Relaxed structures from a DFT study of an O vacancy near the interface of amorphous HfO2 on amorphous In2O3

They can include metastable forms and reference structures, such as a clean host or a free molecule. Learned potentials proposed many of the starting structures, and made any amorphous part.

A reaction's end (H2Hf40In52O157), relaxed in r2SCAN:
251
Lattice="11 0 0 0 11 0 0 0 26.2338" pbc="T T T"
O 10.844 9.506 0.012
O 7.914 3.785 0.092
Hf 6.262 5.022 0.246
O 9.562 7.125 0.245
Hf 7.658 8.058 0.219
O 10.991 4.514 0.469
In 1.779 5.63 0.494
H 3.865 6.481 0.519
O 5.824 9.207 0.454
In 9.732 0.213 0.578
O 1.064 0.813 0.563
O 7.641 0.952 0.732
O 2.763 3.646 0.928
O 2.742 9.671 1.094
In 4.06 8.086 1.229
In 0.8 2.835 1.403
In 5.708 0.187 1.471
O 6.873 6.699 1.519
O 3.783 1.215 1.619
O 8.638 9.345 1.63
O 9.926 1.892 1.903
In 10.754 8.266 1.855
O 5.483 4.525 2.011
O 1.622 7.197 2.009
In 7.952 2.696 2.137
In 2.121 0.096 2.474
O 6.088 1.92 2.705
In 4.188 2.996 2.723
O 1.022 4.716 2.901
O 0.231 10.092 3.085
O 8.18 4.523 3.206
O 1.4 1.912 3.284
O 4.349 7.386 3.284
O 5.675 10.118 3.34
In 6.367 5.88 3.425
In 7.567 9.152 3.356
In 10.122 5.254 3.584
O 10.035 7.373 3.667
In 2.384 6.345 3.757
In 10.332 1.332 3.929
O 8.281 1.811 4.135
O 3.504 4.462 4.176
O 7.173 7.503 4.43
O 2.726 10.484 4.501
In 6.341 0.865 4.635
O 4.329 1.953 4.68
O 10.422 3.344 4.722
In 1.563 3.561 4.678
In 4.3 8.96 4.78
O 7.915 10.305 5.017
In 0.845 9.51 5.053
O 2.304 7.954 5.208
In 8.282 3.55 5.419
O 6.369 4.992 5.4
O 1.271 5.537 5.571
In 8.955 7.467 5.611
O 10.771 0.389 5.706
O 9.252 5.443 5.663
In 4.792 3.664 5.84
In 3.216 0.807 6.151
O 6.693 2.377 6.215
O 5.129 10.667 6.193
O 1.846 2.498 6.436
O 10.403 8.801 6.451
O 4.652 7.878 6.596
In 9.045 10.475 6.693
In 10.755 4.906 7.035
In 2.632 6.67 6.971
In 6.031 6.297 7.144
O 7.605 7.838 7.168
O 4.184 5.158 7.253
O 9.661 3.057 7.419
In 0.343 1.553 7.542
O 4.219 2.291 7.493
O 1.908 10.837 7.611
In 6.026 1.33 7.88
In 5.748 9.295 7.858
O 1.58 4.973 8.137
O 7.435 10.732 8.087
O 10.103 6.432 8.321
O 10.161 0.055 8.407
In 2.981 3.571 8.568
O 7.294 5.115 8.588
O 1.727 7.649 8.555
In 0.407 9.223 8.592
O 4.731 10.907 9.019
In 8.285 7.134 9.082
O 5.956 7.616 9.1
In 8.709 3.458 9.323
O 1.521 2.118 9.37
In 2.686 0.302 9.6
O 6.643 2.353 9.604
In 0.73 6.025 9.722
O 9.578 8.829 9.686
O 10.467 4.32 9.966
In 8.643 10.778 9.998
O 4.059 4.158 10.203
In 6.05 4.459 10.179
O 1.373 9.94 10.434
O 9.337 1.781 10.626
In 5.598 0.785 10.864
O 6.695 9.977 10.859
In 0.357 2.848 11.092
O 7.932 7.281 11.18
In 5.694 7.983 11.162
O 3.619 1.1 11.335
O 7.85 4.25 11.29
O 3.581 7.419 11.261
O 0.473 7.136 11.446
O 1.679 4.718 11.526
O 5.746 5.877 11.735
In 9.7 8.254 11.807
In 2.005 8.587 11.882
In 3.664 5.41 11.965
O 9.052 10.276 12.056
In 8.291 2.579 12.422
O 6.738 1.186 12.504
In 7.68 5.843 12.749
O 0.978 1.591 12.761
O 10.239 3.677 12.866
In 3.057 2.228 13.011
In 0.24 5.505 12.955
O 4.446 3.708 13.133
O 5.84 8.661 13.188
In 7.199 10.248 13.213
O 0.221 9.04 13.287
O 9.507 6.789 13.41
In 10.455 10.966 13.396
O 3.137 9.098 13.555
O 9.274 1.584 14.021
O 7.209 3.516 14.16
O 1.592 3.983 14.236
O 3.989 6.105 14.17
O 3.666 1.042 14.6
Hf 0.141 2.676 14.604
O 6.721 6.045 14.588
O 0.793 6.473 14.744
Hf 4.535 8.118 14.72
O 8.776 9.353 14.655
Hf 5.399 4.349 14.811
In 2.258 10.47 14.815
O 6.901 0.381 15.143
Hf 10.454 8.046 15.131
O 0.512 0.578 15.156
Hf 2.438 5.54 15.531
Hf 7.941 2.236 15.608
O 9.692 3.661 15.644
O 1.205 8.88 15.711
O 6.196 8.466 15.836
O 3.6 3.896 15.953
O 3.868 9.79 16.083
Hf 4.934 0.655 16.197
O 5.901 2.638 16.255
O 9.232 6.559 16.264
O 3.345 7.223 16.335
Hf 7.153 6.866 16.452
Hf 8.09 10.103 16.479
O 9.146 0.864 16.594
O 0.911 2.496 16.611
O 5.701 5.389 16.719
O 10.047 9.385 16.885
Hf 9.402 4.763 17.28
Hf 0.097 0.826 17.41
O 1.74 5.1 17.381
Hf 2.274 8.575 17.373
O 8.04 3.262 17.465
O 6.263 10.76 17.477
O 3.668 1.211 17.631
Hf 2.586 3.179 17.681
O 7.854 8.404 17.758
O 1.507 10.467 17.885
Hf 6.238 4.008 18.006
O 0.664 7.528 18.109
O 7.658 5.64 18.241
O 4.409 3.47 18.605
O 10.607 4.485 18.792
Hf 9.923 8.652 18.8
O 8.496 10.417 18.819
O 1.508 1.736 18.963
O 10.089 1.602 19.062
Hf 6.584 9.715 19.121
O 3.18 9.114 19.171
O 5.841 7.883 19.319
Hf 2.934 0.212 19.373
Hf 1.205 5.868 19.356
O 3.129 6.344 19.558
O 2.144 3.955 19.673
O 9.059 7.225 19.898
O 4.976 10.76 19.907
O 6.166 4.477 20.091
Hf 0.248 2.972 20.153
Hf 7.157 6.423 20.18
O 10.498 9.935 20.245
Hf 8.958 0.619 20.442
Hf 4.022 7.745 20.469
O 7.234 1.811 20.6
Hf 4.137 3.7 20.6
O 0.493 7.459 20.622
O 3.665 1.733 20.813
O 7.201 10.25 21.069
O 0.283 4.934 21.192
O 1.905 10.81 21.209
O 8.428 5.162 21.295
O 9.595 2.508 21.389
O 5.477 6.681 21.399
Hf 5.641 0.802 21.545
Hf 0.834 9.144 21.706
Hf 7.443 3.513 21.844
Hf 9.912 6.545 21.821
O 1.139 2.531 21.996
O 7.791 7.603 22.004
O 2.765 8.174 21.988
O 5.418 2.826 22.139
O 3.26 4.718 22.082
O 9.324 0.133 22.402
O 10.009 8.535 22.626
O 4.239 10.915 22.707
Hf 2.458 1.101 22.816
Hf 8.072 9.548 22.882
Hf 1.364 4.46 23.001
O 0.739 6.486 23.131
O 6.375 4.838 23.174
Hf 10.181 1.813 23.34
Hf 6.352 6.854 23.288
O 6.75 0.403 23.503
O 8.162 2.868 23.578
O 6.174 8.88 23.621
O 4.425 6.578 23.743
O 0.778 0.649 23.823
Hf 4.446 4.436 23.844
O 1.134 9.082 23.815
O 3.04 2.841 23.891
O 9.342 6.273 23.883
Hf 2.554 7.344 23.927
O 10.811 3.668 24.02
Hf 4.939 10.227 24.473
O 2.488 5.26 24.586
Hf 10.453 7.904 24.684
O 3.092 0.422 24.81
O 8.577 9.007 24.81
O 9.265 1.213 25.048
O 3.481 8.885 24.965
Hf 7.223 1.775 25.06
O 5.56 3.256 25.314
In 9.514 4.776 25.311
O 6.907 6.553 25.266
H 4.645 5.286 25.586
O 1.248 7.363 25.6
Hf 1.73 10.134 25.558
O 5.44 0.768 25.68
In 3.648 2.145 25.893

A reaction's end (H2Hf40In52O157), relaxed in r2SCAN:
251
Lattice="11 0 0 0 11 0 0 0 26.2338" pbc="T T T"
Hf 7.734 8.173 0.175
O 5.928 9.537 0.174
O 9.537 7.2 0.292
O 10.711 4.412 0.411
Hf 6.444 5.085 0.549
In 9.823 0.139 0.601
O 1.059 0.768 0.556
O 7.709 0.913 0.693
In 1.437 5.603 0.683
H 4.035 6.291 0.65
O 2.57 3.724 0.912
O 2.897 9.666 1.122
In 5.701 0.429 1.346
In 0.697 2.795 1.366
O 3.732 1.337 1.555
O 6.434 7.203 1.574
In 4.573 8.501 1.619
O 8.655 9.409 1.605
O 9.872 1.838 1.901
In 10.723 8.325 1.911
O 1.557 7.256 2.039
In 7.959 2.72 2.079
O 5.194 4.816 2.082
O 7.928 4.85 2.389
In 2.118 0.124 2.459
O 6.035 2.086 2.601
In 4.077 3.115 2.703
O 0.83 4.798 2.795
O 5.546 10.018 2.996
O 0.195 10.142 3.069
O 1.33 1.948 3.254
In 7.522 9.226 3.322
In 9.841 5.273 3.38
O 4.249 7.415 3.432
In 6.094 6.07 3.527
O 9.854 7.383 3.601
In 2.241 6.435 3.809
In 10.223 1.381 3.937
O 8.16 2.071 4.116
O 3.355 4.511 4.186
O 7.069 7.627 4.461
O 2.661 10.549 4.485
In 6.265 1.008 4.61
O 4.307 2.011 4.625
O 10.283 3.435 4.578
In 1.414 3.63 4.614
In 4.179 9.016 4.918
O 7.837 10.527 4.884
In 0.77 9.614 5.084
O 2.202 8.037 5.278
O 6.311 5.014 5.381
O 9.131 5.455 5.541
O 1.2 5.596 5.556
In 8.88 7.489 5.598
O 10.645 0.458 5.707
In 8.24 3.543 5.664
In 4.69 3.719 5.835
In 3.141 0.878 6.124
O 5.051 10.672 6.119
O 6.598 2.401 6.277
O 1.737 2.533 6.356
O 10.292 8.86 6.422
O 4.56 7.888 6.687
In 8.917 10.5 6.671
In 10.698 4.998 6.962
In 2.578 6.718 7.012
In 5.974 6.312 7.193
O 7.532 7.879 7.161
O 4.125 5.182 7.275
O 9.61 3.142 7.408
In 0.292 1.589 7.545
O 4.121 2.317 7.481
O 1.833 10.882 7.605
In 5.935 1.372 7.941
In 5.683 9.321 7.898
O 1.509 5.011 8.122
O 7.349 10.758 8.09
O 10.015 6.455 8.275
O 10.072 0.103 8.39
In 2.931 3.631 8.589
O 7.262 5.122 8.599
O 1.641 7.699 8.578
In 0.353 9.303 8.588
O 4.669 10.93 9.04
In 8.228 7.188 9.083
O 5.942 7.63 9.133
O 1.473 2.165 9.366
In 8.691 3.506 9.362
In 2.636 0.351 9.616
O 6.594 2.367 9.659
In 0.643 6.082 9.688
O 9.543 8.856 9.691
O 10.425 4.386 10.033
In 8.594 10.809 10.002
O 4.033 4.187 10.214
In 6.027 4.467 10.207
O 1.32 9.991 10.463
O 9.327 1.812 10.642
In 5.555 0.807 10.919
O 6.659 9.999 10.886
In 0.351 2.885 11.104
O 7.92 7.308 11.197
In 5.675 7.999 11.189
O 7.83 4.26 11.327
O 3.572 7.429 11.26
O 3.574 1.134 11.368
O 0.465 7.148 11.447
O 1.676 4.707 11.564
O 5.734 5.894 11.755
In 9.694 8.27 11.806
In 2.001 8.602 11.86
In 3.653 5.419 11.974
O 9.044 10.288 12.068
In 8.287 2.581 12.445
O 6.733 1.189 12.542
In 7.679 5.869 12.748
O 0.964 1.592 12.757
O 10.243 3.679 12.905
In 0.227 5.513 12.938
In 3.044 2.265 13.059
O 4.484 3.704 13.137
O 5.853 8.656 13.224
In 7.209 10.247 13.223
In 10.522 0.007 13.304
O 0.217 9.049 13.299
O 9.516 6.799 13.415
O 3.139 9.07 13.556
O 9.287 1.564 14.032
O 7.234 3.503 14.195
O 1.644 3.913 14.245
O 3.994 6.088 14.175
O 3.677 1.026 14.616
Hf 0.148 2.659 14.615
O 6.736 6.036 14.594
O 0.802 6.429 14.744
Hf 4.543 8.093 14.725
O 8.749 9.274 14.694
Hf 5.427 4.332 14.812
In 2.268 10.443 14.812
O 0.523 0.551 15.149
Hf 10.467 8.032 15.118
O 6.922 0.359 15.162
Hf 2.453 5.508 15.524
Hf 7.966 2.216 15.623
O 9.719 3.645 15.671
O 1.228 8.837 15.718
O 6.176 8.424 15.885
O 3.632 3.869 15.957
O 3.875 9.764 16.091
Hf 4.96 0.627 16.189
O 5.932 2.61 16.278
O 9.266 6.543 16.282
O 3.366 7.179 16.347
Hf 7.177 6.846 16.452
Hf 8.12 10.083 16.48
O 9.169 0.842 16.604
O 0.938 2.454 16.623
O 5.734 5.367 16.726
O 10.092 9.398 16.904
Hf 9.432 4.752 17.298
Hf 0.124 0.768 17.389
O 1.773 5.065 17.384
Hf 2.312 8.541 17.369
O 8.076 3.242 17.488
O 6.284 10.72 17.484
O 3.708 1.181 17.639
Hf 2.622 3.134 17.66
O 7.89 8.382 17.767
O 1.555 10.428 17.888
Hf 6.278 3.992 18.008
O 0.7 7.498 18.132
O 7.684 5.625 18.264
O 4.45 3.442 18.592
O 10.651 4.457 18.799
Hf 9.963 8.623 18.798
O 8.527 10.39 18.827
O 10.129 1.566 19.047
O 1.552 1.681 18.974
Hf 6.622 9.671 19.112
O 3.223 9.054 19.189
Hf 2.972 0.159 19.36
Hf 1.26 5.831 19.353
O 5.886 7.833 19.367
O 3.194 6.282 19.577
O 2.189 3.905 19.657
O 9.103 7.195 19.91
O 5.017 10.726 19.904
Hf 0.299 2.93 20.129
O 6.199 4.451 20.119
Hf 7.191 6.398 20.217
O 10.548 9.895 20.253
Hf 9.009 0.585 20.425
Hf 4.07 7.689 20.497
O 7.285 1.794 20.618
Hf 4.168 3.665 20.564
O 0.558 7.421 20.649
O 3.735 1.697 20.814
O 7.236 10.228 21.063
O 0.341 4.899 21.185
O 1.994 10.74 21.216
O 8.49 5.116 21.289
O 9.663 2.461 21.379
Hf 5.684 0.771 21.519
O 5.526 6.666 21.505
Hf 0.895 9.097 21.734
Hf 7.501 3.49 21.842
Hf 9.967 6.517 21.814
O 1.194 2.451 21.976
O 3.301 4.731 22.013
O 7.847 7.569 22.01
O 2.82 8.081 22.032
O 5.465 2.822 22.18
O 9.386 0.094 22.382
O 10.065 8.498 22.644
O 4.336 10.906 22.724
Hf 2.567 1.051 22.801
Hf 8.113 9.52 22.853
Hf 1.428 4.435 22.981
O 6.497 4.801 23.208
O 0.73 6.431 23.173
Hf 10.346 1.725 23.27
Hf 6.483 6.822 23.378
O 6.873 0.334 23.518
O 8.333 2.908 23.598
O 6.218 8.851 23.635
Hf 4.502 4.444 23.734
O 0.894 0.536 23.777
O 3.106 2.82 23.824
O 9.301 6.236 23.88
O 4.565 6.508 23.945
O 1.192 8.983 23.858
O 10.932 3.564 24
Hf 2.623 7.285 23.972
O 2.571 5.218 24.501
Hf 5.043 10.283 24.546
Hf 10.509 7.833 24.704
O 8.634 9.01 24.785
O 3.179 0.426 24.865
O 3.556 8.882 24.922
O 9.419 1.107 25.013
Hf 7.465 1.684 25.018
In 9.39 4.537 25.064
O 6.967 6.504 25.414
O 5.488 1.181 25.53
O 5.096 4.034 25.643
O 1.289 7.231 25.614
Hf 1.848 10.076 25.568
In 3.576 2.31 25.868
O 7.752 3.602 26.159
H 4.109 6.632 26.213
O 10.945 9.444 26.224

A reaction's end (H2Hf40In52O157), relaxed in r2SCAN:
251
Lattice="11 0 0 0 11 0 0 0 26.2338" pbc="T T T"
O 7.71 3.816 0.081
O 6.09 9.585 0.09
Hf 7.669 8.182 0.213
H 4.681 7.052 0.334
O 9.589 7.221 0.284
O 10.824 4.449 0.399
Hf 6.223 5.226 0.393
In 1.672 5.44 0.398
O 1.018 0.804 0.543
In 9.783 0.191 0.632
O 7.701 0.972 0.716
O 2.603 3.518 0.924
O 2.822 9.764 1.003
In 5.704 0.275 1.402
In 0.689 2.792 1.384
In 3.527 7.866 1.401
H 2.973 5.93 1.515
O 3.777 1.231 1.597
O 6.931 6.889 1.62
O 8.656 9.431 1.642
O 9.865 1.916 1.905
In 10.672 8.359 1.891
In 7.918 2.743 2.133
O 5.387 4.669 2.109
In 2.11 0.113 2.444
O 1.59 7.799 2.458
O 6.051 1.999 2.643
In 4.131 3.026 2.709
O 0.902 4.91 2.859
O 0.112 10.281 3.096
O 8.083 4.58 3.193
O 1.365 1.954 3.262
O 5.7 10.154 3.253
O 4.29 7.348 3.412
In 7.559 9.13 3.356
In 6.24 5.997 3.507
In 10 5.334 3.57
O 9.855 7.473 3.681
In 2.277 6.376 3.828
In 10.284 1.313 3.928
O 8.229 1.833 4.111
O 3.402 4.438 4.188
O 7.053 7.581 4.541
O 2.686 10.482 4.461
In 6.31 0.865 4.589
In 1.463 3.593 4.644
O 4.322 1.942 4.653
O 10.346 3.373 4.663
In 4.268 8.963 4.827
In 0.802 9.498 4.99
O 7.908 10.325 5.004
O 2.266 7.992 5.338
In 8.218 3.575 5.393
O 6.314 5.001 5.434
O 1.211 5.552 5.592
O 10.754 0.42 5.728
O 9.193 5.471 5.663
In 8.89 7.505 5.66
In 4.729 3.663 5.826
In 3.174 0.815 6.114
O 6.658 2.373 6.199
O 5.084 10.637 6.159
O 1.815 2.519 6.401
O 10.377 8.829 6.451
O 4.624 7.867 6.655
In 9.03 10.515 6.686
In 10.71 4.926 7.03
In 2.605 6.69 7.025
In 5.992 6.288 7.183
O 7.561 7.859 7.221
O 4.138 5.147 7.27
O 9.649 3.072 7.423
In 0.334 1.57 7.539
O 4.181 2.281 7.482
O 1.897 10.861 7.621
In 6.001 1.34 7.868
In 5.742 9.291 7.867
O 1.54 4.984 8.15
O 7.415 10.746 8.085
O 10.064 6.443 8.32
O 10.144 0.073 8.418
In 2.964 3.591 8.557
O 7.273 5.119 8.607
O 1.695 7.665 8.613
In 0.392 9.252 8.583
O 4.729 10.911 9.019
In 8.259 7.142 9.109
O 5.933 7.614 9.137
In 8.695 3.458 9.323
O 1.511 2.138 9.372
In 2.681 0.318 9.594
O 6.634 2.353 9.599
In 0.686 6.043 9.724
O 9.572 8.832 9.702
O 10.43 4.346 9.998
In 8.634 10.779 9.998
O 4.045 4.149 10.207
In 6.036 4.449 10.195
O 1.359 9.968 10.45
O 9.336 1.782 10.634
In 5.601 0.782 10.859
O 6.699 9.976 10.872
In 0.357 2.868 11.086
O 7.925 7.285 11.205
In 5.687 7.979 11.186
O 3.621 1.092 11.336
O 7.839 4.241 11.299
O 3.579 7.414 11.277
O 1.671 4.712 11.538
O 0.47 7.138 11.463
O 5.741 5.869 11.752
In 9.697 8.257 11.818
In 2.004 8.592 11.868
In 3.656 5.402 11.964
O 9.054 10.281 12.068
In 8.293 2.571 12.424
O 6.731 1.188 12.509
O 0.983 1.598 12.75
In 7.686 5.832 12.752
O 10.239 3.672 12.876
In 3.069 2.216 13.01
In 0.236 5.502 12.958
O 4.45 3.7 13.135
O 5.84 8.668 13.206
In 7.206 10.25 13.215
In 10.51 0.002 13.326
O 0.217 9.051 13.299
O 9.512 6.784 13.419
O 3.13 9.084 13.559
O 9.282 1.572 14.021
O 7.218 3.518 14.162
O 1.595 3.971 14.245
O 3.997 6.094 14.175
O 3.67 1.03 14.603
Hf 0.141 2.671 14.608
O 6.733 6.045 14.589
O 0.802 6.47 14.74
Hf 4.535 8.108 14.722
O 8.749 9.3 14.682
Hf 5.406 4.348 14.807
In 2.26 10.454 14.824
O 6.91 0.378 15.145
O 0.517 0.567 15.145
Hf 10.46 8.047 15.124
Hf 2.44 5.531 15.526
Hf 7.951 2.237 15.605
O 9.701 3.664 15.647
O 1.215 8.86 15.725
O 3.607 3.885 15.947
O 6.177 8.447 15.863
O 3.873 9.781 16.089
Hf 4.946 0.645 16.189
O 5.915 2.633 16.256
O 9.256 6.563 16.277
O 3.354 7.206 16.34
Hf 7.167 6.864 16.445
Hf 8.104 10.104 16.475
O 9.151 0.867 16.596
O 0.908 2.471 16.617
O 5.716 5.387 16.716
O 10.075 9.424 16.899
Hf 9.42 4.766 17.285
Hf 0.099 0.788 17.403
O 1.741 5.085 17.374
Hf 2.294 8.556 17.379
O 8.057 3.262 17.466
O 6.274 10.748 17.476
O 3.684 1.208 17.626
Hf 2.591 3.157 17.655
O 7.873 8.405 17.759
O 1.543 10.452 17.879
Hf 6.261 4.011 18
O 0.677 7.522 18.132
O 7.671 5.642 18.246
O 4.422 3.473 18.574
O 10.622 4.478 18.8
Hf 9.935 8.645 18.795
O 8.51 10.415 18.827
O 1.52 1.705 18.968
O 10.099 1.592 19.059
Hf 6.604 9.705 19.117
O 3.214 9.088 19.18
Hf 2.949 0.188 19.358
Hf 1.224 5.854 19.358
O 5.871 7.871 19.363
O 3.16 6.315 19.545
O 2.156 3.929 19.65
O 9.089 7.208 19.9
O 5.001 10.771 19.892
Hf 0.264 2.953 20.14
O 6.177 4.469 20.094
Hf 7.176 6.414 20.198
O 10.536 9.916 20.237
Hf 8.974 0.615 20.441
Hf 4.137 3.707 20.544
Hf 4.042 7.709 20.485
O 7.266 1.84 20.634
O 0.541 7.427 20.656
O 3.712 1.737 20.799
O 7.222 10.275 21.062
O 0.31 4.916 21.197
O 1.978 10.767 21.209
O 8.459 5.138 21.287
O 9.622 2.496 21.405
Hf 5.662 0.805 21.512
O 5.487 6.652 21.452
Hf 0.867 9.118 21.72
Hf 9.939 6.538 21.834
Hf 7.485 3.524 21.878
O 1.15 2.469 21.976
O 3.24 4.763 21.995
O 7.819 7.583 21.993
O 2.796 8.115 22.015
O 5.425 2.875 22.176
O 9.388 0.113 22.383
O 10.039 8.508 22.617
O 4.346 10.967 22.734
Hf 2.562 1.082 22.792
Hf 8.109 9.539 22.872
Hf 1.387 4.441 22.985
O 6.465 4.84 23.214
O 0.729 6.454 23.204
Hf 10.317 1.754 23.294
Hf 6.411 6.88 23.33
O 6.168 8.904 23.541
O 6.898 0.369 23.551
O 8.281 2.968 23.664
Hf 4.47 4.445 23.672
O 0.881 0.574 23.795
O 3.053 2.852 23.793
O 1.141 9.01 23.833
O 9.317 6.241 23.889
O 4.497 6.508 23.87
O 10.885 3.6 24.013
Hf 2.602 7.334 23.969
O 2.518 5.228 24.55
Hf 5.045 10.276 24.584
Hf 10.487 7.856 24.73
O 3.171 0.464 24.825
O 8.634 8.983 24.763
O 3.512 8.948 24.852
O 9.395 1.138 25.023
Hf 7.429 1.694 25.042
In 9.38 4.605 25.152
O 6.925 6.629 25.311
Hf 1.762 10.169 25.498
O 5.479 1.183 25.571
O 4.978 4.023 25.58
O 1.352 7.336 25.702
In 3.6 2.24 25.867
O 10.893 9.505 26.213

A reaction's end (Hf40In52O157), relaxed in r2SCAN:
249
Lattice="11 0 0 0 11 0 0 0 26.2338" pbc="T T T"
O 6.076 9.589 0.083
Hf 7.694 8.21 0.224
Hf 5.511 5.736 0.257
O 9.587 7.2 0.278
O 1.035 0.84 0.55
O 10.811 4.503 0.451
In 9.803 0.199 0.643
In 1.593 5.587 0.559
O 7.72 0.882 0.755
O 2.623 3.699 0.949
O 2.744 9.706 1.078
In 3.66 7.852 1.256
In 5.695 0.326 1.37
In 0.707 2.838 1.391
O 3.745 1.3 1.575
O 6.605 7.108 1.574
O 8.688 9.375 1.672
O 9.871 1.938 1.907
In 10.729 8.324 1.873
In 7.904 2.851 2.002
O 5.329 4.793 2.006
O 1.613 7.246 2.051
In 2.117 0.146 2.452
O 6.045 2.091 2.573
In 4.166 3.107 2.669
O 0.953 4.793 2.869
O 8.104 4.668 3.13
O 0.21 10.146 3.053
O 5.649 10.247 3.244
O 1.325 1.939 3.277
In 7.483 9.23 3.327
In 6.28 6.027 3.431
O 4.252 7.398 3.434
In 10.054 5.316 3.557
O 10.066 7.426 3.706
In 2.318 6.383 3.847
In 10.226 1.4 3.932
O 8.185 1.957 4.05
O 3.43 4.469 4.178
O 7.16 7.596 4.447
O 2.678 10.531 4.488
In 6.301 0.958 4.55
O 4.326 1.988 4.633
In 1.498 3.578 4.645
O 10.354 3.414 4.711
In 4.232 9.013 4.819
In 0.781 9.573 5.035
O 7.907 10.436 4.952
In 8.17 3.656 5.344
O 2.213 8.021 5.281
O 6.31 5.053 5.383
O 1.244 5.551 5.581
In 8.932 7.522 5.614
O 10.714 0.45 5.69
O 9.193 5.492 5.656
In 4.737 3.704 5.818
In 3.189 0.85 6.125
O 6.655 2.427 6.197
O 5.084 10.675 6.157
O 1.814 2.526 6.409
O 10.351 8.868 6.459
O 4.594 7.906 6.639
In 8.99 10.533 6.677
In 10.713 4.922 7.004
In 2.597 6.717 7.006
In 5.991 6.33 7.16
O 7.565 7.879 7.167
O 4.144 5.185 7.254
In 0.321 1.587 7.542
O 4.187 2.322 7.472
O 9.674 3.085 7.458
O 1.877 10.881 7.613
In 6.003 1.376 7.863
In 5.713 9.33 7.862
O 1.536 5 8.14
O 7.397 10.767 8.079
O 10.06 6.439 8.301
O 10.122 0.091 8.401
In 2.959 3.613 8.559
O 7.269 5.142 8.592
O 1.68 7.687 8.584
In 0.382 9.28 8.583
O 4.711 10.95 9.012
In 8.257 7.168 9.074
O 5.94 7.647 9.108
In 8.708 3.487 9.337
O 1.505 2.157 9.371
In 2.669 0.341 9.603
O 6.632 2.371 9.6
In 0.676 6.061 9.706
O 9.565 8.849 9.688
O 10.428 4.378 10.047
In 8.624 10.799 9.999
O 4.047 4.173 10.197
In 6.038 4.468 10.181
O 1.357 9.977 10.445
O 9.336 1.798 10.637
In 5.589 0.807 10.865
O 6.684 9.995 10.856
In 0.359 2.874 11.1
O 7.925 7.298 11.179
In 5.684 7.997 11.167
O 3.61 1.119 11.346
O 7.829 4.25 11.306
O 3.577 7.426 11.258
O 0.471 7.147 11.45
O 1.682 4.714 11.552
O 5.739 5.891 11.733
In 9.696 8.263 11.807
In 2.005 8.599 11.867
In 3.661 5.413 11.967
O 9.05 10.282 12.061
In 8.293 2.582 12.437
O 6.738 1.189 12.507
In 7.676 5.858 12.738
O 0.972 1.589 12.754
O 10.24 3.675 12.895
In 0.233 5.506 12.946
In 3.054 2.237 13.038
O 4.466 3.702 13.13
O 5.844 8.664 13.197
In 7.204 10.252 13.217
O 0.222 9.046 13.296
In 10.496 10.989 13.344
O 9.509 6.789 13.406
O 3.135 9.078 13.558
O 9.282 1.568 14.028
O 7.221 3.492 14.182
O 1.617 3.94 14.244
O 3.99 6.092 14.171
O 3.668 1.023 14.61
Hf 0.142 2.664 14.614
O 6.729 6.027 14.582
O 0.796 6.443 14.746
Hf 4.539 8.1 14.72
O 8.758 9.305 14.671
Hf 5.415 4.327 14.812
In 2.262 10.441 14.829
Hf 10.46 8.035 15.125
O 6.911 0.363 15.15
O 0.519 0.556 15.152
Hf 2.447 5.518 15.53
Hf 7.956 2.217 15.625
O 9.705 3.645 15.67
O 1.218 8.841 15.728
O 3.615 3.871 15.949
O 6.192 8.432 15.851
O 3.878 9.766 16.09
Hf 4.945 0.636 16.197
O 5.919 2.616 16.271
O 9.248 6.542 16.276
O 3.361 7.195 16.344
Hf 7.168 6.842 16.447
Hf 8.098 10.079 16.479
O 9.159 0.835 16.598
O 0.921 2.464 16.619
O 5.721 5.368 16.719
O 10.058 9.36 16.889
Hf 9.417 4.752 17.304
Hf 0.114 0.785 17.405
O 1.768 5.075 17.389
Hf 2.298 8.544 17.389
O 8.059 3.244 17.487
O 6.27 10.728 17.481
O 3.686 1.187 17.636
Hf 2.601 3.141 17.662
O 7.845 8.378 17.773
O 1.544 10.436 17.883
Hf 6.262 4 18.016
O 0.691 7.504 18.146
O 7.667 5.628 18.262
O 4.426 3.453 18.585
O 10.637 4.466 18.803
Hf 9.932 8.623 18.799
O 8.511 10.388 18.816
O 10.107 1.575 19.045
O 1.526 1.69 18.971
Hf 6.598 9.684 19.123
O 3.196 9.052 19.217
Hf 2.951 0.168 19.38
Hf 1.242 5.84 19.375
O 5.866 7.846 19.425
O 3.187 6.271 19.598
O 2.161 3.909 19.663
O 9.103 7.171 19.894
O 4.993 10.742 19.908
Hf 0.269 2.938 20.146
O 6.155 4.485 20.104
Hf 7.173 6.402 20.228
O 10.535 9.891 20.237
Hf 8.973 0.603 20.426
Hf 4.053 7.681 20.535
O 7.246 1.812 20.603
Hf 4.118 3.696 20.552
O 0.564 7.411 20.672
O 3.694 1.723 20.805
O 7.223 10.252 21.048
O 0.319 4.909 21.202
O 1.962 10.754 21.221
O 8.457 5.127 21.299
O 9.624 2.482 21.363
Hf 5.659 0.779 21.54
O 5.479 6.645 21.578
Hf 0.87 9.1 21.73
Hf 9.941 6.525 21.832
Hf 7.484 3.486 21.852
O 1.134 2.47 22.004
O 3.249 4.77 22.028
O 7.836 7.59 21.974
O 2.817 8.061 22.076
O 5.412 2.856 22.172
O 9.377 0.112 22.367
O 10.044 8.512 22.621
O 4.301 10.931 22.725
Hf 2.538 1.071 22.812
Hf 8.081 9.558 22.871
Hf 1.359 4.442 23.03
O 6.495 4.787 23.224
O 0.674 6.443 23.234
Hf 10.277 1.766 23.296
Hf 6.556 6.815 23.387
O 6.831 0.318 23.508
O 8.27 2.8 23.543
O 6.17 8.83 23.575
Hf 4.493 4.403 23.662
O 0.87 0.575 23.823
O 3.043 2.841 23.815
O 1.167 9.004 23.84
O 9.218 6.262 23.869
O 10.814 3.632 24.028
Hf 2.638 7.311 24.019
O 4.647 6.428 24.24
O 2.519 5.238 24.545
Hf 5.076 10.287 24.561
Hf 10.48 7.86 24.698
O 8.621 8.978 24.757
O 3.186 0.46 24.858
O 3.526 8.931 24.906
O 9.394 1.071 25.012
Hf 7.463 1.728 25.103
In 9.326 4.683 25.237
O 7 6.562 25.397
Hf 1.77 10.169 25.509
O 5.495 1.184 25.565
O 4.959 3.994 25.585
O 1.312 7.323 25.641
In 3.587 2.282 25.873
O 7.849 3.534 26.165
O 10.898 9.5 26.219
